Relaxed point defects in Hf5Si3Ge2O20 (I-4)

Each is one defect in a periodic cell, named by the atoms that it adds and removes. Nearby atoms may have rearranged, and its site needn't be the most stable one. Unless it was free, the lattice is the bulk crystal's, which may come from another functional.

One interstitial Ni atom (Ge8Hf20NiO80Si12, charge +2, atomic moments summing to 1.9 μB), loosely relaxed in r2SCAN:
121
Lattice="0 0 10.4884 10.6778 0 0 0 10.6778 0" pbc="T T T"
Si 10.672 0.005 0.017
Hf 9.605 3.21 0.021
Si 8.538 6.393 0.013
Hf 1.058 7.472 0.007
Hf 7.476 9.592 0.004
O 6.591 0.685 0.825
O 10.525 1.459 0.828
O 2.45 2.904 0.842
O 8.654 4.94 0.811
O 1.978 5.727 0.811
O 4.439 7.138 0.82
O 8.384 7.822 0.832
O 0.165 9.24 0.824
O 4.091 9.94 0.808
O 6.065 3.493 0.86
O 1.982 0.498 1.74
O 4.367 1.51 1.731
O 4.168 4.895 1.724
O 6.552 5.917 1.748
O 8.4 2.621 1.772
O 0.147 3.891 1.813
O 10.542 6.774 1.816
O 2.233 8.075 1.77
O 6.29 9.003 1.773
O 8.676 10.175 1.774
Ge 4.311 3.207 2.157
Ge 8.552 1.053 2.609
Hf 1.08 2.17 2.621
Hf 7.502 4.285 2.633
Si 10.674 5.335 2.62
Hf 3.146 6.445 2.611
Ge 6.396 7.448 2.628
Hf 9.62 8.504 2.624
Ge 2.126 9.64 2.615
Hf 5.362 10.622 2.613
O 2.829 3.115 3.341
O 5.74 3.317 3.359
O 9.237 5.195 3.441
O 6.999 0.934 3.49
O 10.096 1.212 3.473
O 1.43 5.472 3.461
O 4.839 7.325 3.487
O 7.952 7.582 3.487
O 0.587 9.48 3.487
O 3.682 9.752 3.482
O 1.768 0.912 4.387
O 8.18 3.044 4.426
O 0.383 3.339 4.449
O 6.788 5.5 4.404
O 2.49 7.633 4.424
O 6.044 9.433 4.432
O 8.908 9.772 4.418
O 4.617 1.235 4.516
O 3.921 5.175 4.516
O 10.298 7.338 4.451
Ni 4.27 3.207 4.663
Hf 10.656 0.009 5.242
Hf 8.573 6.403 5.244
Si 1.057 7.52 5.245
Si 7.486 9.575 5.236
Si 3.134 0.983 5.285
Hf 6.555 2.017 5.296
Si 9.614 3.196 5.254
Hf 1.977 4.384 5.287
Si 5.408 5.425 5.293
Hf 4.266 8.549 5.254
O 3.023 2.505 6.027
O 5.529 3.886 6.025
O 7.356 0.325 6.078
O 9.767 1.772 6.079
O 9.443 4.631 6.064
O 1.214 6.093 6.093
O 5.201 6.836 6.084
O 7.648 8.17 6.082
O 0.889 8.924 6.089
O 3.315 10.249 6.066
O 1.244 0.624 6.977
O 7.594 2.705 7.036
O 0.929 3.701 7.035
O 3.329 4.832 7.026
O 7.29 5.793 6.976
O 9.7 6.975 7.036
O 3.082 7.936 7.012
O 9.512 10.112 7.032
O 5.206 1.446 7.067
O 5.474 9.252 7.053
Si 5.338 0.003 7.883
Hf 8.52 1.04 7.908
Ge 1.039 2.137 7.891
Hf 4.276 3.167 7.928
Ge 7.478 4.276 7.886
Hf 10.657 5.352 7.904
Ge 3.201 6.388 7.885
Hf 6.414 7.534 7.867
Ge 9.622 8.547 7.862
Hf 2.149 9.595 7.871
O 6.774 0.148 8.703
O 10.166 2.009 8.731
O 2.613 2.244 8.718
O 5.919 4.139 8.725
O 9.029 4.39 8.729
O 1.65 6.256 8.741
O 4.765 6.554 8.711
O 8.069 8.453 8.721
O 0.491 8.648 8.723
O 3.886 10.53 8.679
O 1.413 0.167 9.647
O 3.578 4.47 9.642
O 7.133 6.24 9.634
O 2.838 8.372 9.643
O 4.943 1.959 9.674
O 7.808 2.33 9.683
O 0.719 4.058 9.691
O 9.976 6.555 9.693
O 5.724 8.686 9.671
O 9.23 10.528 9.69
Hf 3.203 0.997 10.452
Si 6.384 2.094 10.475
Si 2.152 4.309 10.47
Hf 5.344 5.411 10.455
Si 4.274 8.536 10.456

One interstitial Ni atom (Ge8Hf20NiO80Si12, charge +4), loosely relaxed in r2SCAN:
121
Lattice="0 0 10.4884 10.6778 0 0 0 10.6778 0" pbc="T T T"
Si 6.428 2.144 0.003
Si 4.254 8.535 0.003
O 10.534 1.267 0.641
O 0.146 9.416 0.637
O 6.597 0.716 0.837
O 8.706 4.972 0.786
O 1.974 5.707 0.787
O 4.084 9.963 0.837
O 2.298 2.832 0.858
O 6.221 3.548 0.866
O 4.46 7.131 0.867
O 8.383 7.847 0.857
O 8.461 2.642 1.727
O 2.22 8.037 1.726
O 4.302 1.606 1.809
O 0.146 3.88 1.811
O 4.148 4.749 1.763
O 6.533 5.93 1.762
O 10.534 6.799 1.811
O 6.379 9.072 1.809
Ni 0.002 0 1.944
O 1.838 0.342 1.914
O 8.843 10.336 1.915
Hf 5.341 0 2.627
Ge 4.389 3.204 2.592
Hf 7.524 4.33 2.595
Si 0.001 5.339 2.608
Hf 3.156 6.348 2.595
Ge 6.291 7.475 2.592
Hf 1.277 2.353 2.701
Hf 9.403 8.325 2.701
Ge 8.476 1.282 2.845
Ge 2.205 9.396 2.845
O 10.256 1.181 3.308
O 0.425 9.497 3.306
O 9.24 5.212 3.427
O 1.44 5.466 3.427
O 6.916 0.936 3.525
O 5.903 3.319 3.482
O 4.778 7.358 3.482
O 3.766 9.741 3.525
O 2.863 3.144 3.551
O 7.817 7.534 3.55
O 8.339 2.838 4.288
O 2.341 7.84 4.287
O 1.794 0.854 4.431
O 0.442 3.316 4.439
O 10.239 7.361 4.438
O 8.887 9.822 4.431
O 4.619 1.259 4.463
O 3.881 5.253 4.455
O 6.798 5.425 4.454
O 6.061 9.419 4.463
Si 9.679 3.183 5.249
Si 1.001 7.494 5.248
Hf 0.001 -0.001 5.326
Si 3.2 1.06 5.288
Hf 6.345 2.124 5.286
Hf 2.171 4.306 5.287
Si 5.34 5.339 5.258
Hf 8.51 6.372 5.286
Hf 4.335 8.553 5.287
Si 7.481 9.616 5.288
O 9.426 4.611 6.016
O 1.254 6.065 6.016
O 7.305 0.387 6.079
O 9.816 1.757 6.072
O 2.984 2.478 6.124
O 5.452 3.895 6.071
O 5.228 6.782 6.071
O 7.695 8.198 6.123
O 0.865 8.92 6.071
O 3.376 10.29 6.08
O 1.232 0.558 6.997
O 5.2 1.457 7.05
O 7.598 2.755 6.963
O 0.889 3.679 7.015
O 3.297 4.85 7.048
O 7.383 5.828 7.048
O 9.79 6.998 7.015
O 3.083 7.922 6.963
O 5.481 9.22 7.05
O 9.449 10.119 6.998
Si 5.34 0 7.83
Hf 8.435 1.052 7.843
Ge 1.137 2.126 7.825
Ge 9.546 8.551 7.826
Hf 2.245 9.623 7.844
Hf 4.293 3.193 7.881
Ge 7.485 4.271 7.893
Hf 0.002 5.339 7.875
Ge 3.196 6.406 7.894
Hf 6.389 7.485 7.881
O 6.745 0.137 8.679
O 2.646 2.283 8.74
O 5.935 4.141 8.738
O 9.081 4.308 8.699
O 1.6 6.37 8.7
O 4.746 6.537 8.738
O 8.036 8.395 8.739
O 3.936 10.541 8.679
O 10.334 1.714 8.796
O 0.351 8.958 8.794
O 1.62 0.154 9.581
O 7.839 2.321 9.639
O 2.843 8.357 9.639
O 9.061 10.525 9.581
O 4.978 2.001 9.702
O 0.71 4.071 9.663
O 3.563 4.453 9.664
O 7.118 6.226 9.664
O 9.971 6.607 9.663
O 5.703 8.677 9.702
Si 0.001 0.007 9.905
Hf 3.282 1.058 10.439
Hf 7.399 9.62 10.439
Hf 9.606 3.224 10.487
Si 2.142 4.255 10.48
Hf 5.341 5.339 10.479
Si 8.538 6.424 10.479
Hf 1.074 7.458 10.485

One interstitial Ni atom (Ge8Hf20NiO80Si12), loosely relaxed in r2SCAN:
121
Lattice="0 0 10.4884 10.6778 0 0 0 10.6778 0" pbc="T T T"
Si 10.674 0.023 0
Hf 3.202 1.111 0.028
Si 6.401 2.167 0.02
Hf 7.458 9.63 0.005
O 1.95 5.73 0.72
O 6.563 0.731 0.837
O 10.497 1.459 0.814
O 2.259 2.868 0.808
O 6.264 3.597 0.833
O 8.679 4.984 0.788
O 4.435 7.135 0.773
O 8.362 7.847 0.822
O 0.137 9.259 0.812
O 4.09 10.003 0.81
O 2.225 8.149 1.697
O 1.996 0.535 1.775
O 4.382 1.721 1.816
O 8.436 2.623 1.766
O 0.1 3.914 1.765
O 4.142 4.767 1.78
O 6.527 5.934 1.774
O 10.531 6.812 1.776
O 6.269 9.056 1.76
O 8.663 10.195 1.763
Hf 3.095 6.442 2.391
Hf 5.333 0.056 2.607
Ge 8.556 1.069 2.623
Hf 1.043 2.212 2.608
Hf 7.528 4.286 2.613
Si 10.656 5.357 2.576
Ge 6.372 7.496 2.612
Hf 9.608 8.53 2.61
Ge 2.123 9.667 2.631
Ge 4.315 3.275 2.758
O 5.957 3.239 3.448
O 9.24 5.233 3.42
O 1.414 5.496 3.355
O 4.785 7.376 3.417
O 7.02 0.894 3.495
O 10.108 1.198 3.468
O 2.686 3.114 3.471
O 7.934 7.601 3.471
O 0.573 9.502 3.472
O 3.687 9.778 3.472
O 1.779 0.916 4.429
O 8.22 3.01 4.419
O 0.364 3.369 4.414
O 6.878 5.455 4.432
O 10.264 7.371 4.438
O 2.379 7.781 4.448
O 6.055 9.434 4.423
O 8.92 9.776 4.41
O 4.644 1.27 4.45
O 4.242 4.681 4.538
Ni 3.464 6.291 4.714
Hf 0.007 0.023 5.248
Si 9.633 3.197 5.25
Hf 2.132 4.263 5.239
Hf 8.578 6.416 5.23
Si 7.495 9.601 5.227
Si 3.201 1.086 5.259
Hf 6.47 2.073 5.266
Si 0.981 7.506 5.297
Hf 4.291 8.64 5.256
Si 5.577 5.237 5.4
O 5.221 6.747 6.037
O 7.349 0.348 6.055
O 9.819 1.772 6.074
O 3.066 2.491 6.111
O 9.424 4.631 6.061
O 1.153 6.057 6.075
O 7.64 8.182 6.068
O 0.847 8.919 6.133
O 3.337 10.325 6.064
O 5.718 3.841 6.25
O 1.201 0.587 7.031
O 7.663 2.668 7.034
O 0.944 3.692 7.002
O 3.36 4.839 7.032
O 7.301 5.811 6.987
O 9.7 6.996 7.024
O 3.112 7.963 7.012
O 9.483 10.107 7.014
O 5.237 1.431 7.075
O 5.472 9.246 7.055
Ge 7.451 4.243 7.836
Hf 8.525 1.036 7.897
Ge 1.057 2.144 7.868
Hf 4.292 3.153 7.894
Hf 10.662 5.335 7.855
Ge 3.208 6.4 7.878
Hf 6.409 7.522 7.876
Ge 9.619 8.559 7.86
Hf 2.177 9.632 7.879
Si 5.346 10.676 7.891
O 6.785 0.131 8.703
O 10.183 2.012 8.723
O 2.61 2.26 8.738
O 8.999 4.409 8.705
O 1.632 6.31 8.688
O 4.775 6.531 8.701
O 8.061 8.454 8.719
O 0.485 8.696 8.727
O 3.902 10.559 8.692
O 5.941 4.128 8.768
O 0.691 4.105 9.628
O 2.844 8.396 9.633
O 1.444 0.179 9.684
O 4.956 2.01 9.711
O 7.829 2.293 9.679
O 3.567 4.451 9.656
O 7.102 6.273 9.65
O 9.954 6.599 9.655
O 5.709 8.712 9.669
O 9.233 10.524 9.673
Si 2.122 4.272 10.441
Hf 9.592 3.223 10.473
Hf 5.355 5.339 10.487
Si 8.526 6.423 10.478
Hf 1.029 7.51 10.45
Si 4.266 8.579 10.464

One interstitial Ni atom (Ge8Hf20NiO80Si12, charge +1, atomic moments summing to 1 μB), relaxed in r2SCAN:
121
Lattice="0 0 10.4884 10.6778 0 0 0 10.6778 0" pbc="T T T"
Hf 9.614 3.201 0.001
Hf 1.066 7.464 0.011
Si 10.672 10.672 0.008
O 6.585 0.698 0.821
O 10.511 1.441 0.816
O 2.332 2.852 0.819
O 6.126 3.522 0.831
O 8.677 4.948 0.793
O 1.989 5.71 0.823
O 4.441 7.12 0.825
O 8.375 7.82 0.825
O 0.164 9.23 0.822
O 4.096 9.954 0.82
O 4.175 4.831 1.746
O 6.554 5.912 1.742
O 1.987 0.491 1.756
O 4.37 1.574 1.758
O 8.429 2.612 1.753
O 0.135 3.899 1.817
O 10.549 6.781 1.808
O 2.244 8.067 1.775
O 6.292 9.014 1.768
O 8.679 10.173 1.761
Ge 4.431 3.215 2.376
Ge 8.561 1.052 2.605
Hf 1.074 2.173 2.617
Hf 7.575 4.297 2.614
Si 0.011 5.345 2.619
Hf 3.159 6.423 2.622
Ge 6.402 7.451 2.611
Hf 9.622 8.509 2.62
Ge 2.132 9.631 2.622
Hf 5.357 10.636 2.614
O 6.002 3.217 3.345
O 2.716 3.152 3.361
O 9.261 5.219 3.45
O 7.023 0.88 3.492
O 10.102 1.19 3.472
O 1.427 5.492 3.471
O 4.847 7.35 3.468
O 7.956 7.586 3.474
O 0.589 9.472 3.486
O 3.688 9.753 3.482
O 1.768 0.901 4.406
O 8.222 3.033 4.418
O 6.793 5.519 4.395
O 2.493 7.646 4.422
O 6.035 9.443 4.437
O 8.913 9.762 4.417
O 4.598 1.271 4.496
O 0.369 3.336 4.456
O 3.921 5.247 4.464
O 10.299 7.344 4.455
Ni 4.156 3.305 4.615
Hf 6.516 2.074 5.245
Hf 8.571 6.417 5.244
Si 1.063 7.507 5.246
Si 7.483 9.6 5.234
Hf 10.662 10.674 5.245
Si 3.144 0.998 5.299
Si 9.619 3.197 5.275
Hf 1.991 4.334 5.283
Si 5.402 5.435 5.266
Hf 4.266 8.557 5.251
O 5.5 3.903 5.983
O 7.35 0.356 6.059
O 9.783 1.77 6.095
O 9.439 4.642 6.069
O 1.225 6.086 6.094
O 5.198 6.839 6.077
O 7.636 8.181 6.072
O 0.892 8.912 6.09
O 3.322 10.25 6.067
O 2.949 2.411 6.166
O 1.194 0.566 7.015
O 7.589 2.724 7.006
O 0.91 3.701 7.036
O 3.324 4.821 7.022
O 7.29 5.806 6.974
O 9.697 6.984 7.037
O 3.09 7.935 7.018
O 9.483 10.1 7.021
O 5.214 1.45 7.062
O 5.471 9.252 7.058
Si 5.336 0.009 7.88
Hf 8.512 1.053 7.885
Ge 1.047 2.121 7.859
Hf 4.249 3.141 7.91
Ge 7.468 4.282 7.874
Hf 10.658 5.356 7.9
Ge 3.2 6.378 7.876
Hf 6.403 7.531 7.864
Ge 9.62 8.552 7.872
Hf 2.159 9.592 7.881
O 6.775 0.142 8.696
O 10.175 2.006 8.722
O 2.587 2.246 8.749
O 5.903 4.133 8.7
O 9.019 4.394 8.72
O 1.651 6.268 8.74
O 4.761 6.538 8.71
O 8.059 8.444 8.722
O 0.493 8.651 8.726
O 3.886 10.541 8.68
O 7.124 6.228 9.63
O 1.427 0.15 9.665
O 4.939 1.966 9.679
O 7.811 2.318 9.66
O 0.696 4.097 9.688
O 3.563 4.448 9.658
O 9.972 6.571 9.681
O 2.843 8.373 9.66
O 5.718 8.682 9.68
O 9.234 10.512 9.673
Hf 3.185 1.035 10.478
Si 6.385 2.112 10.469
Si 2.135 4.279 10.487
Hf 5.338 5.373 10.456
Si 8.535 6.396 10.486
Si 4.275 8.536 10.479
Hf 7.472 9.6 10.486

One interstitial Ni atom (Ge8Hf20NiO80Si12, charge +3, atomic moments summing to 1 μB), loosely relaxed in r2SCAN:
121
Lattice="0 0 10.4884 10.6778 0 0 0 10.6778 0" pbc="T T T"
Si 0 0.001 0.043
Hf 3.132 1.072 0.024
Si 6.443 2.12 0.002
Si 4.208 8.574 0.013
Hf 7.549 9.62 0.03
O 6.622 0.703 0.846
O 10.494 1.453 0.838
O 2.308 2.879 0.849
O 6.176 3.541 0.793
O 8.658 4.96 0.769
O 2.019 5.722 0.772
O 4.515 7.157 0.791
O 8.367 7.805 0.848
O 0.179 9.226 0.839
O 4.036 9.985 0.862
O 8.402 2.619 1.733
O 4.148 4.781 1.744
O 6.53 5.907 1.741
O 2.278 8.062 1.738
O 1.971 0.517 1.766
O 4.391 1.645 1.778
O 0.104 3.902 1.797
O 10.572 6.777 1.796
O 6.282 9.044 1.774
O 8.703 10.167 1.765
Hf 5.336 0.007 2.549
Ge 8.558 1.061 2.578
Hf 1.046 2.197 2.616
Ge 4.299 3.233 2.572
Hf 7.539 4.306 2.565
Si 0.001 5.34 2.609
Hf 3.138 6.378 2.575
Ge 6.374 7.454 2.568
Hf 9.637 8.485 2.616
Ge 2.129 9.624 2.58
O 5.864 3.33 3.429
O 9.224 5.253 3.406
O 1.454 5.429 3.41
O 4.818 7.354 3.438
O 7.004 0.922 3.459
O 10.087 1.208 3.469
O 2.802 3.019 3.522
O 7.871 7.671 3.522
O 0.597 9.471 3.469
O 3.679 9.758 3.468
O 1.736 0.921 4.397
O 8.272 3.076 4.36
O 0.418 3.347 4.429
O 3.901 5.184 4.409
O 6.779 5.487 4.408
O 10.265 7.329 4.428
O 2.415 7.6 4.37
O 8.953 9.756 4.392
O 4.715 1.212 4.576
O 5.965 9.482 4.583
Hf 6.591 2.307 5.136
Hf 0.005 -0.001 5.231
Si 3.115 1.115 5.223
Si 9.682 3.201 5.249
Hf 2.145 4.291 5.235
Si 5.34 5.33 5.228
Hf 8.542 6.375 5.226
Hf 4.095 8.371 5.161
Si 7.578 9.547 5.217
Si 1.001 7.47 5.252
Ni 5.361 0.003 5.898
O 7.32 0.358 5.981
O 5.506 3.872 6.031
O 9.446 4.63 6.045
O 1.233 6.039 6.046
O 5.174 6.783 6.037
O 3.368 10.307 5.984
O 9.769 1.766 6.065
O 3.066 2.49 6.104
O 7.624 8.169 6.092
O 0.906 8.906 6.066
O 1.222 0.585 6.997
O 7.568 2.709 6.986
O 0.948 3.677 6.993
O 3.358 4.844 7.005
O 7.328 5.811 6.994
O 9.729 6.993 6.993
O 3.095 7.952 6.993
O 9.45 10.085 6.996
O 5.18 1.228 7.247
O 5.491 9.349 7.207
Hf 6.428 7.47 7.843
Hf 8.56 1.073 7.894
Ge 1.07 2.134 7.87
Hf 4.26 3.161 7.862
Ge 7.469 4.264 7.869
Hf 0 5.336 7.852
Ge 3.209 6.393 7.871
Ge 9.598 8.536 7.87
Hf 2.107 9.595 7.894
Si 5.34 10.581 8.414
O 10.194 2.015 8.717
O 2.618 2.258 8.741
O 5.907 4.115 8.703
O 9.025 4.4 8.698
O 1.65 6.273 8.7
O 4.767 6.576 8.71
O 8.045 8.419 8.737
O 0.472 8.661 8.719
O 6.933 0.13 8.779
O 3.733 10.531 8.785
O 5.042 1.784 9.629
O 7.849 2.328 9.648
O 3.585 4.411 9.633
O 7.088 6.274 9.632
O 5.591 8.974 9.613
O 1.404 0.175 9.678
O 0.712 4.098 9.656
O 9.958 6.581 9.653
O 2.811 8.349 9.658
O 9.27 10.505 9.68
Hf 9.622 3.224 10.479
Si 2.146 4.279 10.461
Hf 5.336 5.341 10.457
Si 8.527 6.404 10.461
Hf 1.048 7.452 10.481
